Relaxed structures: P-3m1 SrMg2Sb2(10-11) on P63mc BeO(11-20)

2 cells of SrMg2Sb2(10-11) on 4 of BeO(11-20), with [1-210] along [1-100]; the film is strained by −1.1% and −1.2% in the plane and +0.6% along its normal. The learned potential PET-MAD placed the film on the substrate, for up to three pairs of terminations. DFT then relaxed up to 6 Å on each side of the interface, with the rest of the substrate held and the rest of the film rigid, and the same atoms of each slab alone.

The strained slab of P-3m1 SrMg2Sb2(10-11) alone (28 Mg, 28 Sb and 14 Sr atoms), relaxed in r2SCAN+rVV10:
70
Lattice="0 4.657 0 -17.4649 0 0 0 0 38.4" pbc="T T F"
Mg -4.942 1.265 7.564
Mg -13.674 3.593 7.564
Sb -15.114 1.265 7.937
Sb -6.381 3.594 7.937
Sr -8.758 1.264 8.347
Sr -0.025 3.593 8.347
Sb -2.356 1.264 8.493
Sb -11.088 3.593 8.493
Mg -12.468 1.264 9.392
Mg -3.736 3.592 9.392
Mg -15.511 1.266 10.811
Mg -6.778 3.594 10.811
Sb -8.218 1.265 11.636
Sb -16.95 3.594 11.636
Sr -1.885 1.263 11.906
Sr -10.618 3.592 11.906
Sb -12.988 1.261 12.198
Sb -4.256 3.59 12.198
Mg -5.69 1.271 13.003
Mg -14.422 3.599 13.003
Mg -8.668 1.266 14.478
Mg -17.401 3.595 14.478
Sb -1.368 1.274 15.282
Sb -10.1 3.602 15.282
Sr -12.477 1.266 15.559
Sr -3.745 3.594 15.559
Sb -6.124 1.261 15.838
Sb -14.857 3.59 15.838
Mg -16.29 1.271 16.643
Mg -7.558 3.599 16.643
Mg -1.804 1.266 18.119
Mg -10.537 3.595 18.119
Sb -11.969 1.274 18.922
Sb -3.236 3.602 18.922
Sr -5.613 1.266 19.199
Sr -14.346 3.594 19.199
Sb -16.725 1.261 19.479
Sb -7.992 3.59 19.479
Mg -9.426 1.271 20.284
Mg -0.694 3.599 20.284
Mg -12.405 1.266 21.759
Mg -3.673 3.595 21.759
Sb -5.105 1.274 22.563
Sb -13.837 3.602 22.563
Sr -16.214 1.266 22.84
Sr -7.481 3.594 22.84
Sb -9.861 1.261 23.119
Sb -1.128 3.59 23.119
Mg -2.562 1.271 23.924
Mg -11.295 3.599 23.924
Mg -5.541 1.266 25.4
Mg -14.274 3.595 25.4
Sb -15.705 1.274 26.204
Sb -6.973 3.602 26.204
Sr -9.335 1.269 26.49
Sr -0.602 3.598 26.49
Sb -3 1.269 26.764
Sb -11.732 3.598 26.764
Mg -13.187 1.27 27.574
Mg -4.454 3.598 27.574
Mg -16.231 1.27 29.002
Mg -7.499 3.598 29.002
Sb -8.879 1.269 29.893
Sb -0.146 3.598 29.893
Sr -2.474 1.266 30.063
Sr -11.207 3.595 30.063
Sb -13.589 1.266 30.434
Sb -4.857 3.594 30.434
Mg -6.295 1.267 30.825
Mg -15.027 3.595 30.825
